Relaxed structures from a DFT study of SiHOH adsorbed on Si-terminated hexagonal MoSi2(10-11)

They can include metastable forms and reference structures, such as a clean host or a free molecule. Learned potentials proposed many of the starting structures, and made any amorphous part.

A slab (H2Mo18OSi43), relaxed in rev-vdW-DF2 with the first 27 atoms held:
64
Lattice="10.3614 0 0 -1.1248 10.3002 0 0 0 22.5" pbc="T T F"
Si 4.466 0.665 6
Si 9.451 2.389 6.018
Si 7.545 4.098 6
Si 2.169 5.822 6.018
Si 0.262 7.532 6
Si 5.248 9.255 6.018
Si 1.502 1.751 6.596
Si 4.58 5.184 6.596
Si 7.659 8.617 6.596
Si 7.383 1.099 7.139
Mo 5.476 2.832 7.148
Si 0.1 4.532 7.139
Mo 8.555 6.265 7.148
Si 3.179 7.965 7.139
Mo 1.273 9.699 7.148
Mo 9.818 0.487 7.717
Mo 2.536 3.92 7.717
Mo 5.614 7.354 7.717
Si 3.408 1.566 8.296
Mo 8.417 3.292 8.287
Si 6.487 4.999 8.296
Mo 1.134 6.726 8.287
Si -0.796 8.433 8.296
Mo 4.213 10.159 8.287
Si 0.491 2.657 8.839
Si 3.57 6.09 8.839
Si 6.649 9.524 8.839
Si 1.385 0.363 9.384
Si 6.37 2.107 9.427
Si 4.468 3.805 9.378
Si 9.439 5.523 9.42
Si 7.549 7.241 9.364
Si 2.158 8.97 9.438
Si 8.784 1.485 10.082
Si 1.511 4.893 10.068
Si 4.564 8.356 10.083
Mo 2.342 2.538 10.485
Mo 5.394 5.998 10.5
Mo 8.532 9.423 10.484
Si 4.281 0.84 10.576
Si 7.348 4.275 10.577
Si 0.045 7.656 10.578
Mo 6.739 0.206 11.168
Mo 9.79 3.624 11.193
Mo 2.487 7.072 11.192
Mo 5.255 3.053 11.614
Mo 8.312 6.483 11.585
Mo 1.102 9.88 11.669
Si 0.353 1.278 11.835
Si 6.441 8.13 11.825
Si 3.372 4.712 11.869
Si 7.652 2.446 12.234
Si 3.584 9.358 12.243
Si 0.329 5.746 12.259
Si 8.804 0.096 12.826
Si 3.219 1.728 12.841
Si 1.516 3.426 12.835
Si 6.297 5.168 12.828
Si 9.188 8.555 12.829
Si 4.548 6.923 12.895
Si 1.548 7.959 13.356
O 0.673 6.374 13.95
H -0.122 6.439 14.522
H 2.103 8.262 14.71

A slab (H2Mo18OSi43), relaxed in rev-vdW-DF2 with the first 27 atoms held:
64
Lattice="10.3614 0 0 -1.1248 10.3002 0 0 0 22.5" pbc="T T F"
Si 4.466 0.665 6
Si 9.451 2.389 6.018
Si 7.545 4.098 6
Si 2.169 5.822 6.018
Si 0.262 7.532 6
Si 5.248 9.255 6.018
Si 1.502 1.751 6.596
Si 4.58 5.184 6.596
Si 7.659 8.617 6.596
Si 7.383 1.099 7.139
Mo 5.476 2.832 7.148
Si 0.1 4.532 7.139
Mo 8.555 6.265 7.148
Si 3.179 7.965 7.139
Mo 1.273 9.699 7.148
Mo 9.818 0.487 7.717
Mo 2.536 3.92 7.717
Mo 5.614 7.354 7.717
Si 3.408 1.566 8.296
Mo 8.417 3.292 8.287
Si 6.487 4.999 8.296
Mo 1.134 6.726 8.287
Si -0.796 8.433 8.296
Mo 4.213 10.159 8.287
Si 0.491 2.657 8.839
Si 3.57 6.09 8.839
Si 6.649 9.524 8.839
Si 1.395 0.37 9.375
Si 6.377 2.088 9.414
Si 4.459 3.82 9.357
Si 9.438 5.532 9.43
Si 7.547 7.237 9.375
Si 2.163 8.966 9.419
Si 8.777 1.477 10.064
Si 1.481 4.91 10.083
Si 4.566 8.34 10.079
Mo 2.371 2.554 10.504
Mo 5.423 5.984 10.48
Mo 8.501 9.425 10.484
Si 4.269 0.832 10.596
Si 7.352 4.265 10.604
Si 0.061 7.696 10.575
Mo 6.696 0.192 11.143
Mo 9.79 3.613 11.172
Mo 2.491 7.064 11.169
Mo 5.271 3.066 11.642
Mo 8.335 6.489 11.613
Mo 1.047 9.895 11.612
Si 0.285 1.255 11.837
Si 3.391 4.733 11.839
Si 6.464 8.149 11.855
Si 7.693 2.347 12.211
Si 0.365 5.864 12.239
Si 3.466 9.254 12.22
Si 1.46 3.529 12.799
Si 6.29 5.237 12.838
Si 4.555 6.911 12.831
Si 9.365 8.608 12.824
Si 8.735 0.024 12.857
Si 2.92 1.627 12.903
Si 4.874 2.655 14.043
O 5.747 1.502 14.876
H 4.34 3.58 15.098
H 5.661 1.522 15.843

A slab (H2Mo18OSi43), relaxed in rev-vdW-DF2 with the first 27 atoms held:
64
Lattice="10.3614 0 0 -1.1248 10.3002 0 0 0 22.5" pbc="T T F"
Si 4.466 0.665 6
Si 9.451 2.389 6.018
Si 7.545 4.098 6
Si 2.169 5.822 6.018
Si 0.262 7.532 6
Si 5.248 9.255 6.018
Si 1.502 1.751 6.596
Si 4.58 5.184 6.596
Si 7.659 8.617 6.596
Si 7.383 1.099 7.139
Mo 5.476 2.832 7.148
Si 0.1 4.532 7.139
Mo 8.555 6.265 7.148
Si 3.179 7.965 7.139
Mo 1.273 9.699 7.148
Mo 9.818 0.487 7.717
Mo 2.536 3.92 7.717
Mo 5.614 7.354 7.717
Si 3.408 1.566 8.296
Mo 8.417 3.292 8.287
Si 6.487 4.999 8.296
Mo 1.134 6.726 8.287
Si -0.796 8.433 8.296
Mo 4.213 10.159 8.287
Si 0.491 2.657 8.839
Si 3.57 6.09 8.839
Si 6.649 9.524 8.839
Si 1.395 0.371 9.374
Si 6.375 2.088 9.418
Si 4.459 3.82 9.357
Si 9.44 5.532 9.43
Si 7.547 7.237 9.375
Si 2.163 8.967 9.419
Si 8.778 1.476 10.063
Si 1.485 4.911 10.085
Si 4.567 8.341 10.083
Mo 2.372 2.555 10.5
Mo 5.422 5.984 10.478
Mo 8.499 9.424 10.485
Si 4.271 0.831 10.597
Si 7.352 4.268 10.601
Si 0.062 7.696 10.575
Mo 6.698 0.191 11.154
Mo 9.792 3.615 11.171
Mo 2.492 7.065 11.172
Mo 5.271 3.063 11.643
Mo 8.336 6.486 11.613
Mo 1.047 9.895 11.611
Si 0.283 1.254 11.84
Si 3.4 4.735 11.844
Si 6.464 8.143 11.856
Si 7.698 2.361 12.201
Si 0.366 5.865 12.24
Si 3.465 9.257 12.225
Si 1.465 3.533 12.798
Si 6.287 5.228 12.837
Si 4.562 6.91 12.835
Si 9.373 8.602 12.824
Si 8.747 0.02 12.857
Si 2.919 1.632 12.894
Si 4.905 2.57 14.056
H 6.058 0.665 14.365
O 5.681 1.382 14.912
H 4.459 3.485 15.147

A slab (H2Mo18OSi43), relaxed in rev-vdW-DF2 with the first 27 atoms held:
64
Lattice="10.3614 0 0 -1.1248 10.3002 0 0 0 22.5" pbc="T T F"
Si 4.466 0.665 6
Si 9.451 2.389 6.018
Si 7.545 4.098 6
Si 2.169 5.822 6.018
Si 0.262 7.532 6
Si 5.248 9.255 6.018
Si 1.502 1.751 6.596
Si 4.58 5.184 6.596
Si 7.659 8.617 6.596
Si 7.383 1.099 7.139
Mo 5.476 2.832 7.148
Si 0.1 4.532 7.139
Mo 8.555 6.265 7.148
Si 3.179 7.965 7.139
Mo 1.273 9.699 7.148
Mo 9.818 0.487 7.717
Mo 2.536 3.92 7.717
Mo 5.614 7.354 7.717
Si 3.408 1.566 8.296
Mo 8.417 3.292 8.287
Si 6.487 4.999 8.296
Mo 1.134 6.726 8.287
Si -0.796 8.433 8.296
Mo 4.213 10.159 8.287
Si 0.491 2.657 8.839
Si 3.57 6.09 8.839
Si 6.649 9.524 8.839
Si 1.371 0.37 9.352
Si 6.357 2.094 9.421
Si 4.474 3.8 9.368
Si 9.443 5.538 9.418
Si 7.551 7.24 9.369
Si 2.166 8.965 9.423
Si 4.584 8.331 10.042
Si 8.77 1.477 10.076
Si 1.484 4.899 10.073
Mo 2.349 2.533 10.531
Mo 5.422 5.989 10.48
Mo 8.508 9.422 10.485
Si 7.357 4.273 10.575
Si 0.08 7.696 10.572
Si 4.261 0.824 10.671
Mo 6.715 0.193 11.151
Mo 9.771 3.639 11.16
Mo 2.508 7.037 11.186
Mo 5.277 3.076 11.61
Mo 8.342 6.486 11.608
Mo 1.016 9.875 11.619
Si 0.29 1.28 11.842
Si 3.408 4.725 11.797
Si 6.453 8.143 11.829
Si 7.665 2.405 12.214
Si 0.382 5.859 12.235
Si 3.47 9.186 12.258
Si 8.789 0.041 12.836
Si 1.351 3.529 12.819
Si 6.348 5.17 12.822
Si 4.6 6.85 12.836
Si 9.318 8.579 12.82
Si 3.297 2.184 12.962
Si 2.777 0.082 13.912
O 3.329 9.649 14.075
H 4.08 10.119 14.494
H 2.33 0.073 15.337

A slab (H2Mo18OSi43), relaxed in rev-vdW-DF2 with the first 27 atoms held:
64
Lattice="10.3614 0 0 -1.1248 10.3002 0 0 0 22.5" pbc="T T F"
Si 4.466 0.665 6
Si 9.451 2.389 6.018
Si 7.545 4.098 6
Si 2.169 5.822 6.018
Si 0.262 7.532 6
Si 5.248 9.255 6.018
Si 1.502 1.751 6.596
Si 4.58 5.184 6.596
Si 7.659 8.617 6.596
Si 7.383 1.099 7.139
Mo 5.476 2.832 7.148
Si 0.1 4.532 7.139
Mo 8.555 6.265 7.148
Si 3.179 7.965 7.139
Mo 1.273 9.699 7.148
Mo 9.818 0.487 7.717
Mo 2.536 3.92 7.717
Mo 5.614 7.354 7.717
Si 3.408 1.566 8.296
Mo 8.417 3.292 8.287
Si 6.487 4.999 8.296
Mo 1.134 6.726 8.287
Si -0.796 8.433 8.296
Mo 4.213 10.159 8.287
Si 0.491 2.657 8.839
Si 3.57 6.09 8.839
Si 6.649 9.524 8.839
Si 1.393 0.375 9.367
Si 6.348 2.098 9.432
Si 4.468 3.796 9.379
Si 9.446 5.543 9.425
Si 7.546 7.242 9.375
Si 2.155 8.973 9.432
Si 8.76 1.489 10.089
Si 1.491 4.913 10.078
Si 4.55 8.361 10.115
Mo 2.349 2.556 10.46
Mo 5.42 5.987 10.47
Mo 8.484 9.428 10.492
Si 4.286 0.789 10.641
Si 7.358 4.277 10.576
Si 0.068 7.713 10.586
Mo 6.741 0.197 11.207
Mo 9.794 3.64 11.163
Mo 2.504 7.044 11.165
Mo 5.263 3.043 11.627
Mo 8.343 6.479 11.611
Mo 1.039 9.932 11.608
Si 0.33 1.305 11.812
Si 3.414 4.71 11.838
Si 6.46 8.106 11.813
Si 7.693 2.481 12.245
Si 0.39 5.852 12.227
Si 3.347 9.18 12.395
Si 8.8 0.063 12.85
Si 3.179 1.754 12.805
Si 1.485 3.474 12.81
Si 6.302 5.159 12.819
Si 4.584 6.88 12.828
Si 9.39 8.598 12.83
Si 5.081 10.155 13.714
O 5.86 1.202 14.644
H 5.6 9.123 14.664
H 5.861 1.053 15.605
